Relaxed point defects in Sn2GeO6 (P21/c)

Each is one defect in a periodic cell, named by the atoms that it adds and removes. Nearby atoms may have rearranged, and its site needn't be the most stable one. Unless it was free, the lattice is the bulk crystal's, which may come from another functional.

O in place of one Ge atom (Ge15O97Sn32, charge -4), loosely relaxed in r2SCAN+rVV10:
144
Lattice="0 -9.1586 0 -12.8816 0 0.0089 -2.6857 0 -13.336" pbc="T T T"
Sn -7.577 -9.145 -13.29
Sn -7.57 -4.575 -13.319
O -3.489 -8.12 -13.069
O -3.509 -3.541 -13.079
O -12.208 -5.873 -12.979
O -12.195 -1.306 -12.979
Ge -4.892 -6.885 -12.571
Ge -4.918 -2.297 -12.575
O -13.613 -7.846 -12.497
O -9.168 -5.704 -12.54
O -13.616 -3.27 -12.496
O -9.179 -1.137 -12.522
O -6.299 -5.641 -12.105
O -6.295 -1.054 -12.111
Sn -15.095 -4.565 -11.881
Sn -15.065 -0.017 -11.897
O -10.723 -7.893 -11.8
O -10.712 -3.327 -11.788
O -7.925 -8.048 -11.565
O -7.914 -3.455 -11.566
O -3.658 -5.934 -11.476
O -3.639 -1.382 -11.525
Sn -12.418 -6.863 -11.155
Sn -12.413 -2.296 -11.155
Ge -9.277 -6.869 -11.066
O -5.128 -7.822 -10.986
O -5.134 -3.312 -11.015
Ge -9.288 -2.287 -11.042
O -13.835 -5.556 -10.629
O -13.843 -1.017 -10.612
O -10.83 -5.779 -10.474
Sn -6.622 -4.552 -10.368
O -10.827 -1.228 -10.442
Sn -6.567 -9.14 -10.292
O -2.334 -8.184 -10.14
O -2.364 -3.569 -10.108
O -8.196 -5.799 -9.953
O -8.174 -1.279 -9.93
Sn -3.921 -2.243 -9.652
O -12.577 -8.119 -9.596
Sn -3.879 -6.87 -9.625
O -12.56 -3.531 -9.574
O -9.613 -7.805 -9.421
O -9.529 -3.256 -9.387
O -5.435 -1.136 -9.221
O -5.3 -5.457 -9.12
Sn -10.976 -9.146 -8.851
Ge -14.096 -4.584 -8.947
Sn -10.946 -4.577 -8.854
Ge -14.114 -0.007 -8.938
O -6.875 -8.045 -8.736
O -2.52 -5.752 -8.487
O -6.838 -3.613 -8.536
O -2.548 -1.21 -8.463
Sn -8.269 -6.873 -8.151
O -12.638 -5.624 -8.23
O -12.653 -1.059 -8.239
Sn -8.255 -2.214 -8.113
O -4.11 -7.896 -7.99
O -4.181 -3.34 -7.952
O -14.192 -8.019 -7.483
O -9.711 -5.533 -7.549
Ge -5.567 -4.553 -7.461
O -14.181 -3.436 -7.462
O -9.756 -0.946 -7.53
O -11.212 -8.18 -7.026
O -6.927 -5.824 -6.991
O -11.154 -3.599 -7.027
O -7.066 -1.172 -6.808
Sn -3.038 -6.934 -6.682
Sn -2.902 -2.313 -6.685
Sn -12.723 -6.889 -6.642
Sn -12.658 -2.314 -6.643
O -8.732 -7.825 -6.363
O -4.269 -5.358 -6.389
O -8.628 -3.306 -6.376
O -6.393 -8.996 -6.2
O -4.413 -1.381 -6.012
Ge -9.997 -9.133 -5.894
O -1.416 -5.788 -5.857
Ge -9.946 -4.611 -5.909
O -5.919 -3.683 -5.793
O -1.323 -1.21 -5.842
O -5.162 -7.448 -5.437
O -11.369 -5.85 -5.447
O -11.361 -1.271 -5.429
Sn -7.121 -7.016 -5.319
Sn -7.267 -2.297 -5.174
O -2.806 -8.194 -5.125
O -2.872 -3.557 -5.046
O -12.966 -8.003 -4.874
O -12.974 -3.44 -4.876
O -8.706 -5.57 -4.844
O -8.81 -0.969 -4.772
Sn -4.649 -0.03 -4.64
Sn -4.631 -4.621 -4.502
Ge -1.496 -4.608 -4.403
Ge -1.465 -0.034 -4.389
O -10.243 -3.699 -4.254
O -10.286 -8.247 -4.232
O -6.174 -5.745 -3.836
O -6.115 -1.249 -3.842
Sn -11.7 -6.894 -3.702
O -3.025 -5.665 -3.742
Sn -11.671 -2.345 -3.704
O -2.983 -0.977 -3.658
O -7.465 -7.841 -3.437
O -7.494 -3.245 -3.376
O -13.189 -5.567 -3.251
O -13.155 -0.996 -3.242
Sn -8.89 -4.677 -3.019
Sn -8.939 -0.023 -2.984
O -4.781 -7.993 -2.856
O -4.78 -3.341 -2.926
O -1.644 -8.125 -2.736
O -1.712 -3.598 -2.731
O -10.386 -5.948 -2.42
O -10.379 -1.379 -2.413
Ge -6.268 -6.881 -2.308
Ge -6.288 -2.27 -2.264
Sn -3.18 -6.946 -2.199
Sn -3.173 -2.306 -2.209
O -11.887 -7.822 -1.871
O -11.893 -3.26 -1.878
O -7.677 -5.739 -1.743
O -7.687 -1.12 -1.749
O -4.848 -5.857 -1.532
Sn -0.509 -4.603 -1.456
O -4.868 -1.299 -1.489
Sn -0.49 -0.023 -1.458
O -9.29 -3.577 -1.263
O -9.293 -8.13 -1.245
O -1.953 -5.934 -0.868
O -1.938 -1.349 -0.868
O -6.423 -8.04 -0.81
Ge -10.67 -6.869 -0.78
O -6.419 -3.469 -0.817
Ge -10.652 -2.315 -0.79
O -3.351 -7.903 -0.366
O -3.361 -3.321 -0.393
O -12.047 -5.628 -0.299
O -12.024 -1.056 -0.314
Sn -8.006 -4.598 -0.029
Sn -8.001 -0.011 -0.02

O in place of one Ge atom (Ge15O97Sn32, charge -1, atomic moments summing to 0.9 μB), loosely relaxed in r2SCAN+rVV10:
144
Lattice="0 -9.1586 0 -12.8816 0 0.0089 -2.6857 0 -13.336" pbc="T T T"
Sn -7.579 -9.126 -13.326
Sn -7.57 -4.558 -13.303
O -3.503 -8.114 -13.041
O -12.209 -5.864 -12.975
O -3.52 -3.522 -13.01
O -12.21 -1.28 -12.959
O -13.625 -7.837 -12.492
Ge -4.887 -6.878 -12.549
O -9.173 -5.686 -12.53
O -13.617 -3.26 -12.483
Ge -4.917 -2.272 -12.536
O -9.166 -1.112 -12.531
O -6.279 -5.617 -12.086
O -6.312 -1.019 -12.067
Sn -15.058 -4.598 -11.888
Sn -15.067 -0.005 -11.877
O -10.721 -7.895 -11.789
O -10.716 -3.312 -11.802
O -7.953 -8.006 -11.597
O -7.907 -3.455 -11.557
O -3.663 -5.927 -11.452
O -3.707 -1.311 -11.406
Sn -12.417 -6.874 -11.161
Ge -9.307 -6.839 -11.061
Sn -12.41 -2.291 -11.144
Ge -9.29 -2.285 -11.087
O -5.152 -7.836 -10.948
O -5.192 -3.197 -10.901
O -13.828 -5.575 -10.602
O -13.87 -1.036 -10.581
O -10.83 -5.798 -10.452
Sn -6.701 -9.061 -10.37
Sn -6.625 -4.566 -10.354
O -10.809 -1.239 -10.43
O -2.322 -8.169 -10.118
O -2.329 -3.599 -10.108
O -8.173 -5.83 -9.932
O -8.153 -1.319 -9.925
O -12.562 -8.125 -9.592
Sn -3.872 -6.869 -9.623
O -12.552 -3.536 -9.563
Sn -3.821 -2.334 -9.63
O -9.557 -7.834 -9.418
O -9.553 -3.319 -9.449
O -5.283 -5.459 -9.1
O -5.549 -1.154 -9.005
Ge -14.094 -9.157 -8.939
Sn -10.958 -9.147 -8.853
Ge -14.064 -4.588 -8.933
Sn -10.963 -4.605 -8.84
O -6.824 -8.042 -8.722
O -2.53 -5.718 -8.464
O -6.829 -3.628 -8.532
O -2.607 -1.174 -8.441
O -12.636 -5.63 -8.204
Sn -8.367 -2.358 -8.157
O -12.65 -1.044 -8.224
Sn -8.275 -6.869 -8.125
O -4.08 -7.887 -7.966
O -4.191 -3.329 -7.896
O -5.723 -0.648 -7.671
O -14.16 -8.014 -7.473
O -9.702 -5.514 -7.519
O -14.172 -3.403 -7.472
O -9.704 -0.949 -7.537
Ge -5.576 -4.605 -7.44
O -6.935 -1.214 -7.089
O -11.149 -8.16 -7.032
O -6.964 -5.795 -6.975
O -11.125 -3.568 -7.033
Sn -2.93 -6.888 -6.725
Sn -2.87 -2.293 -6.664
Sn -12.675 -6.894 -6.623
Sn -12.648 -2.295 -6.632
O -8.609 -7.897 -6.373
O -8.596 -3.273 -6.353
O -4.39 -5.539 -6.302
O -4.437 -1.336 -5.977
Ge -9.968 -9.134 -5.903
O -1.375 -5.764 -5.857
Ge -9.977 -4.581 -5.885
O -5.874 -3.652 -5.804
O -1.341 -1.164 -5.839
O -5.754 -8.087 -5.699
O -11.363 -5.834 -5.426
O -11.339 -1.254 -5.427
Sn -7.209 -6.879 -5.233
Sn -7.223 -2.29 -5.184
O -2.882 -8.133 -5.122
O -2.874 -3.567 -5.087
O -12.976 -7.985 -4.864
O -12.98 -3.405 -4.875
O -8.732 -5.519 -4.813
O -8.702 -0.923 -4.834
Sn -4.624 -9.124 -4.508
Sn -4.595 -4.586 -4.481
Ge -1.486 -9.146 -4.377
Ge -1.471 -4.597 -4.39
O -10.259 -8.24 -4.254
O -10.256 -3.652 -4.253
O -6.073 -5.803 -3.878
O -6.101 -1.241 -3.864
Sn -11.693 -6.887 -3.683
O -2.997 -5.634 -3.733
Sn -11.693 -2.303 -3.684
O -2.992 -0.995 -3.692
O -7.495 -7.789 -3.386
O -7.47 -3.25 -3.395
O -13.179 -5.542 -3.233
O -13.185 -0.969 -3.233
Sn -8.936 -4.612 -2.986
Sn -8.93 -0.012 -2.986
O -4.768 -7.921 -2.856
O -4.769 -3.317 -2.917
O -1.684 -8.121 -2.729
O -1.713 -3.568 -2.727
O -10.385 -5.937 -2.412
O -10.38 -1.352 -2.412
Ge -6.286 -6.849 -2.275
Ge -6.294 -2.271 -2.259
Sn -3.164 -6.879 -2.165
Sn -3.163 -2.288 -2.174
O -11.889 -7.818 -1.866
O -11.9 -3.227 -1.86
O -7.664 -5.677 -1.763
O -7.677 -1.109 -1.758
O -4.854 -5.822 -1.528
O -4.863 -1.262 -1.523
Sn -0.498 -9.155 -1.443
Sn -0.511 -4.563 -1.435
O -9.295 -8.121 -1.24
O -9.292 -3.538 -1.247
O -6.426 -8.018 -0.807
Ge -10.664 -6.866 -0.777
O -1.942 -5.903 -0.837
O -6.412 -3.442 -0.803
Ge -10.661 -2.284 -0.771
O -1.949 -1.317 -0.826
O -3.357 -7.875 -0.353
O -12.052 -5.621 -0.303
O -3.367 -3.282 -0.348
O -12.056 -1.053 -0.284
Sn -8.011 -4.584 -0.028
Sn -8.012 -0.001 -0.02

O in place of one Ge atom (Ge15O97Sn32, charge -3, atomic moments summing to 0.9 μB), loosely relaxed in r2SCAN+rVV10:
144
Lattice="0 -9.1586 0 -12.8816 0 0.0089 -2.6857 0 -13.336" pbc="T T T"
Sn -7.568 -9.136 -13.289
Sn -7.568 -4.567 -13.309
O -3.48 -8.113 -13.068
O -3.507 -3.542 -13.073
O -12.204 -5.876 -12.977
O -12.195 -1.296 -12.97
Ge -4.881 -6.886 -12.565
Ge -4.911 -2.298 -12.567
O -13.613 -7.849 -12.493
O -9.164 -5.708 -12.539
O -13.625 -3.258 -12.487
O -9.174 -1.132 -12.537
O -6.294 -5.645 -12.106
O -6.296 -1.058 -12.111
Sn -15.094 -4.571 -11.875
Sn -15.067 -0.02 -11.89
O -10.718 -7.898 -11.791
O -10.714 -3.32 -11.8
O -7.924 -8.056 -11.562
O -7.91 -3.459 -11.565
O -3.657 -5.936 -11.463
O -3.632 -1.388 -11.521
Sn -12.422 -6.869 -11.152
Ge -9.271 -6.872 -11.062
Sn -12.411 -2.299 -11.148
Ge -9.286 -2.286 -11.077
O -5.12 -7.84 -10.998
O -5.139 -3.309 -11.004
O -13.83 -5.551 -10.618
O -13.835 -1.013 -10.603
O -10.832 -5.793 -10.474
Sn -6.61 -4.573 -10.37
O -10.816 -1.236 -10.439
Sn -6.57 -9.156 -10.294
O -2.32 -8.179 -10.134
O -2.37 -3.571 -10.1
O -8.206 -5.789 -9.952
O -8.175 -1.316 -9.926
O -12.56 -8.118 -9.583
Sn -3.894 -6.898 -9.621
O -12.565 -3.53 -9.561
Sn -3.916 -2.256 -9.646
O -9.587 -7.81 -9.41
O -9.575 -3.308 -9.434
O -5.394 -1.101 -9.219
O -5.279 -5.46 -9.111
Sn -10.953 -9.15 -8.853
Ge -14.105 -4.568 -8.937
Ge -14.099 -0.007 -8.941
O -6.815 -7.957 -8.802
Sn -10.972 -4.616 -8.85
O -2.525 -5.743 -8.481
O -6.841 -3.647 -8.547
O -2.542 -1.204 -8.459
O -12.65 -5.628 -8.217
Sn -8.348 -2.349 -8.164
O -12.631 -1.047 -8.225
Sn -8.247 -6.866 -8.149
O -4.079 -7.905 -7.968
O -4.187 -3.341 -7.913
O -14.163 -8.022 -7.473
O -9.719 -5.544 -7.529
Ge -5.554 -4.577 -7.455
O -14.198 -3.414 -7.455
O -9.676 -0.926 -7.531
O -11.154 -8.165 -7.024
O -6.957 -5.776 -6.978
O -11.157 -3.589 -7.037
O -6.891 -1.488 -6.981
Sn -2.969 -6.91 -6.716
Sn -2.93 -2.253 -6.674
Sn -12.693 -6.894 -6.64
Sn -12.672 -2.306 -6.642
O -6.764 -0.169 -6.569
O -8.648 -3.328 -6.366
O -8.627 -7.848 -6.335
O -4.333 -5.467 -6.333
O -4.447 -1.28 -6.016
Ge -9.976 -9.134 -5.894
O -1.386 -5.774 -5.856
Ge -9.988 -4.598 -5.899
O -5.899 -3.694 -5.777
O -1.337 -1.179 -5.833
O -5.473 -7.729 -5.566
O -11.365 -5.849 -5.432
O -11.343 -1.266 -5.442
Sn -7.178 -6.835 -5.231
Sn -7.281 -2.365 -5.152
O -2.845 -8.134 -5.104
O -2.871 -3.546 -5.075
O -12.962 -7.996 -4.877
O -12.972 -3.417 -4.878
O -8.737 -5.526 -4.803
O -8.751 -0.961 -4.812
Sn -4.592 -4.589 -4.492
Sn -4.625 -0.005 -4.548
Ge -1.478 -9.155 -4.387
Ge -1.481 -4.59 -4.406
O -10.266 -8.248 -4.241
O -10.26 -3.673 -4.248
O -6.14 -1.246 -3.872
O -6.107 -5.741 -3.823
Sn -11.702 -6.9 -3.689
O -3.002 -5.636 -3.731
Sn -11.684 -2.311 -3.697
O -2.974 -0.969 -3.654
O -7.476 -7.805 -3.41
O -7.495 -3.262 -3.353
O -13.177 -5.55 -3.252
O -13.161 -0.969 -3.244
Sn -8.944 -4.636 -2.971
Sn -8.92 -0.018 -2.988
O -4.769 -7.945 -2.86
O -4.774 -3.311 -2.928
O -1.647 -8.105 -2.738
O -1.701 -3.578 -2.738
O -10.395 -5.949 -2.412
O -10.361 -1.372 -2.422
Ge -6.27 -6.864 -2.277
Ge -6.285 -2.261 -2.257
Sn -3.165 -6.908 -2.183
Sn -3.163 -2.298 -2.192
O -11.884 -7.824 -1.869
O -11.886 -3.242 -1.877
O -7.678 -1.112 -1.752
O -7.677 -5.712 -1.748
O -4.846 -5.84 -1.524
Sn -0.499 -4.589 -1.455
O -4.865 -1.268 -1.512
Sn -0.496 -0.011 -1.453
O -9.292 -8.128 -1.245
O -9.293 -3.56 -1.235
O -1.939 -5.92 -0.858
O -1.933 -1.341 -0.86
O -6.418 -8.033 -0.806
Ge -10.671 -6.873 -0.77
O -6.412 -3.459 -0.813
Ge -10.657 -2.294 -0.778
O -3.343 -7.896 -0.371
O -3.36 -3.312 -0.389
O -12.043 -5.624 -0.297
O -12.023 -1.044 -0.316
Sn -7.999 -4.602 -0.019
Sn -8.004 -0.003 -0.018

O in place of one Ge atom (Ge15O97Sn32, charge +1, atomic moments summing to 0.8 μB), loosely relaxed in r2SCAN+rVV10:
144
Lattice="0 -9.1586 0 -12.8816 0 0.0089 -2.6857 0 -13.336" pbc="T T T"
Sn -7.564 -9.146 -13.314
Sn -7.568 -4.568 -13.321
O -3.52 -8.128 -13.017
O -12.201 -5.843 -12.981
O -3.518 -3.533 -13.033
O -12.162 -1.31 -12.99
Ge -4.896 -6.874 -12.564
Ge -4.892 -2.293 -12.578
O -13.621 -7.812 -12.511
O -9.145 -5.708 -12.527
O -13.622 -3.235 -12.461
O -9.134 -1.137 -12.543
O -6.281 -5.617 -12.103
O -6.247 -1.029 -12.1
Sn -15.053 -4.576 -11.891
Sn -15.022 -0.004 -11.869
O -10.687 -7.889 -11.822
O -10.683 -3.345 -11.775
O -7.901 -8.062 -11.552
O -7.902 -3.476 -11.56
O -3.687 -5.887 -11.463
O -3.628 -1.367 -11.445
Sn -12.396 -6.853 -11.191
Ge -9.274 -6.892 -11.068
Sn -12.358 -2.289 -11.149
Ge -9.254 -2.294 -11.07
O -5.206 -7.765 -10.915
O -5.201 -3.232 -10.948
O -13.862 -5.585 -10.591
O -13.713 -0.918 -10.637
O -10.742 -1.246 -10.457
Sn -6.601 -9.142 -10.361
O -10.788 -5.833 -10.426
Sn -6.638 -4.573 -10.365
O -2.435 -8.045 -10.215
O -2.367 -3.584 -10.067
O -8.1 -5.919 -9.911
O -8.064 -1.337 -9.923
O -12.552 -8.181 -9.709
Sn -3.921 -2.328 -9.675
Sn -3.909 -6.812 -9.634
O -12.552 -3.584 -9.59
O -9.518 -7.896 -9.41
O -9.494 -3.297 -9.399
O -5.282 -5.445 -9.06
O -5.231 -0.903 -9.078
Ge -14.078 -4.594 -8.943
Sn -10.931 -4.588 -8.854
Sn -10.989 -0.019 -8.872
O -14.441 -9.126 -8.49
O -6.793 -8.226 -8.534
O -6.791 -3.603 -8.544
O -2.534 -5.808 -8.419
O -12.465 -1.255 -8.255
O -2.573 -0.881 -8.304
O -12.66 -5.681 -8.236
Sn -8.304 -6.902 -8.117
Sn -8.295 -2.274 -8.111
O -4.201 -7.882 -7.894
O -4.15 -3.265 -7.892
O -9.732 -5.563 -7.514
O -14.225 -3.372 -7.499
O -9.711 -0.932 -7.522
O -14.335 -8.252 -7.414
Ge -5.626 -4.557 -7.422
Ge -5.571 -0.004 -7.428
O -11.206 -8.177 -7.048
O -6.968 -5.829 -6.977
O -11.161 -3.64 -7.015
O -6.934 -1.248 -6.97
Sn -12.619 -6.838 -6.606
Sn -2.984 -6.809 -6.644
Sn -12.643 -2.334 -6.616
Sn -2.893 -2.293 -6.595
O -8.635 -7.91 -6.361
O -8.611 -3.325 -6.372
O -4.456 -5.53 -6.295
O -4.399 -0.997 -6.289
O -1.376 -5.762 -5.892
Ge -9.972 -4.575 -5.888
Ge -10.005 -0.006 -5.896
O -5.828 -8.188 -5.813
O -5.836 -3.59 -5.809
O -1.352 -1.171 -5.846
O -11.357 -5.826 -5.394
O -11.366 -1.264 -5.41
Sn -7.29 -6.871 -5.223
Sn -7.29 -2.273 -5.214
O -2.92 -8.118 -5.117
O -2.92 -3.579 -5.082
O -13.016 -7.964 -4.906
O -13.014 -3.413 -4.866
O -8.755 -5.517 -4.795
O -8.765 -0.936 -4.798
Sn -4.644 -4.58 -4.453
Sn -4.62 -0.003 -4.471
Ge -1.484 -9.15 -4.377
Ge -1.489 -4.595 -4.364
O -10.285 -8.233 -4.262
O -10.266 -3.645 -4.255
O -6.073 -5.867 -3.933
O -6.06 -1.281 -3.93
O -3.015 -5.653 -3.781
O -3.001 -1.059 -3.776
Sn -11.7 -6.893 -3.67
Sn -11.699 -2.306 -3.672
O -7.466 -7.84 -3.422
O -7.456 -3.259 -3.419
O -13.203 -5.563 -3.242
O -13.188 -0.958 -3.245
Sn -8.955 -4.587 -2.972
Sn -8.963 -0.01 -2.976
O -4.77 -7.908 -2.915
O -4.772 -3.324 -2.906
O -1.719 -8.157 -2.741
O -1.728 -3.589 -2.732
O -10.391 -5.934 -2.41
O -10.389 -1.356 -2.404
Ge -6.3 -6.864 -2.275
Ge -6.296 -2.273 -2.273
Sn -3.168 -6.876 -2.178
Sn -3.165 -2.292 -2.18
O -11.903 -7.811 -1.864
O -11.903 -3.232 -1.858
O -7.66 -5.684 -1.786
O -7.656 -1.099 -1.794
O -4.861 -5.822 -1.571
O -4.854 -1.24 -1.565
Sn -0.496 -9.153 -1.435
Sn -0.501 -4.576 -1.44
O -9.281 -8.112 -1.244
O -9.286 -3.543 -1.236
O -1.94 -5.913 -0.857
O -1.933 -1.333 -0.861
O -6.4 -8.03 -0.819
Ge -10.66 -6.857 -0.779
O -6.404 -3.445 -0.815
Ge -10.657 -2.277 -0.764
O -3.366 -7.871 -0.367
O -3.368 -3.288 -0.371
O -12.048 -5.615 -0.297
O -12.04 -1.039 -0.292
Sn -7.983 -4.589 -0.028
Sn -7.986 -0.015 -0.032

O in place of one Sn atom (Ge16O97Sn31, charge -2), loosely relaxed in r2SCAN+rVV10:
144
Lattice="0 -9.1586 0 -12.8816 0 0.0089 -2.6857 0 -13.336" pbc="T T T"
Sn -7.613 -9.143 -13.311
Sn -10.721 -4.567 -13.325
Sn -7.616 -4.563 -13.312
O -3.668 -8.307 -12.952
O -12.184 -5.858 -12.969
O -3.541 -3.536 -13.035
O -12.165 -1.337 -12.989
O -13.626 -7.856 -12.556
Ge -4.944 -2.298 -12.621
Ge -4.978 -6.831 -12.499
O -9.175 -5.699 -12.516
O -13.563 -3.325 -12.486
O -9.181 -1.133 -12.525
O -6.292 -5.559 -12.092
O -6.343 -1.052 -12.12
O -3.057 -9.026 -11.895
Sn -15.049 -4.584 -11.892
O -10.713 -7.922 -11.781
O -10.734 -3.321 -11.742
O -7.929 -8.046 -11.546
O -3.678 -5.927 -11.483
O -7.904 -3.46 -11.547
O -3.84 -1.157 -11.523
Sn -12.511 -6.954 -11.187
Ge -9.313 -2.298 -11.051
Sn -12.503 -2.2 -11.131
Ge -9.317 -6.873 -11.046
O -5.241 -7.742 -10.88
O -5.13 -3.136 -10.935
O -13.838 -5.549 -10.58
O -13.952 -1.073 -10.487
Sn -6.621 -9.15 -10.364
O -10.843 -5.864 -10.429
O -10.801 -1.245 -10.403
Sn -6.588 -4.528 -10.348
O -2.397 -3.606 -10.102
O -2.212 -7.984 -9.934
O -8.097 -5.884 -9.927
O -8.108 -1.328 -9.918
Sn -3.788 -6.876 -9.653
Sn -3.774 -2.184 -9.661
O -12.564 -3.519 -9.553
O -12.508 -8.103 -9.543
O -9.491 -7.878 -9.396
O -9.499 -3.312 -9.399
O -5.257 -5.495 -9.101
O -5.285 -0.918 -9.09
Ge -14.083 -9.149 -9.023
Ge -14.074 -4.575 -8.935
Sn -10.971 -4.588 -8.877
Sn -10.946 -9.154 -8.832
O -6.817 -8.233 -8.531
O -6.787 -3.629 -8.534
O -2.581 -5.686 -8.4
O -2.598 -1.125 -8.388
O -12.652 -5.607 -8.184
O -12.627 -1.005 -8.163
Sn -8.273 -6.86 -8.125
Sn -8.287 -2.297 -8.116
O -4.217 -7.888 -7.879
O -4.187 -3.293 -7.918
O -9.723 -5.539 -7.533
Ge -5.519 -4.584 -7.459
O -14.199 -3.395 -7.468
O -9.704 -0.954 -7.515
O -14.162 -8.015 -7.403
Ge -5.561 -0.002 -7.445
O -11.12 -8.143 -7.012
O -6.919 -5.828 -6.981
O -11.143 -3.58 -7.036
O -6.931 -1.262 -6.977
Sn -2.864 -6.876 -6.701
Sn -2.897 -2.27 -6.678
Sn -12.656 -6.894 -6.626
Sn -12.659 -2.296 -6.643
O -8.6 -7.9 -6.371
O -8.599 -3.341 -6.375
O -4.387 -5.591 -6.294
O -4.417 -1 -6.283
Ge -9.98 -9.15 -5.892
Ge -9.992 -4.584 -5.908
O -5.842 -8.206 -5.804
O -1.36 -5.743 -5.833
O -5.814 -3.63 -5.816
O -1.369 -1.175 -5.817
O -11.365 -5.838 -5.411
O -11.352 -1.257 -5.426
Sn -7.266 -6.863 -5.229
Sn -7.259 -2.3 -5.233
O -2.905 -8.106 -5.071
O -2.911 -3.547 -5.097
O -12.988 -3.418 -4.886
O -12.989 -7.983 -4.843
O -8.747 -5.529 -4.805
O -8.731 -0.938 -4.816
Sn -4.61 -9.156 -4.481
Sn -4.598 -4.603 -4.483
Ge -1.474 -4.583 -4.382
O -10.254 -8.229 -4.256
O -10.241 -3.658 -4.281
Ge -1.471 -0.002 -4.349
O -6.047 -5.869 -3.929
O -6.052 -1.29 -3.934
O -3.016 -1.057 -3.761
Sn -11.697 -6.894 -3.663
O -2.999 -5.633 -3.719
Sn -11.682 -2.331 -3.7
O -7.444 -7.839 -3.426
O -7.46 -3.267 -3.43
O -13.183 -1.016 -3.25
O -13.214 -5.577 -3.233
Sn -8.958 -4.611 -2.974
Sn -8.939 -0.029 -2.988
O -4.762 -7.924 -2.894
O -4.782 -3.349 -2.913
O -1.685 -8.228 -2.66
O -1.715 -3.579 -2.73
O -10.357 -1.39 -2.454
O -10.378 -5.965 -2.398
Ge -6.291 -6.857 -2.269
Ge -6.302 -2.287 -2.281
Sn -3.131 -6.918 -2.162
Sn -3.178 -2.301 -2.198
O -11.828 -3.364 -1.95
O -11.915 -7.819 -1.851
O -7.641 -5.67 -1.781
O -7.643 -1.103 -1.793
O -4.871 -1.258 -1.555
O -4.848 -5.837 -1.545
Sn -0.491 -4.583 -1.443
Sn -0.357 -0.127 -1.393
O -9.254 -8.123 -1.281
O -9.263 -3.533 -1.264
O -1.977 -1.33 -0.874
O -6.427 -8.024 -0.812
O -1.896 -5.979 -0.822
O -6.431 -3.439 -0.805
Ge -10.675 -2.314 -0.778
Ge -10.666 -6.903 -0.731
O -3.393 -3.32 -0.392
O -12.055 -1.266 -0.359
O -3.412 -7.846 -0.322
O -12.062 -5.624 -0.295
Sn -8.034 -0.015 -0.019
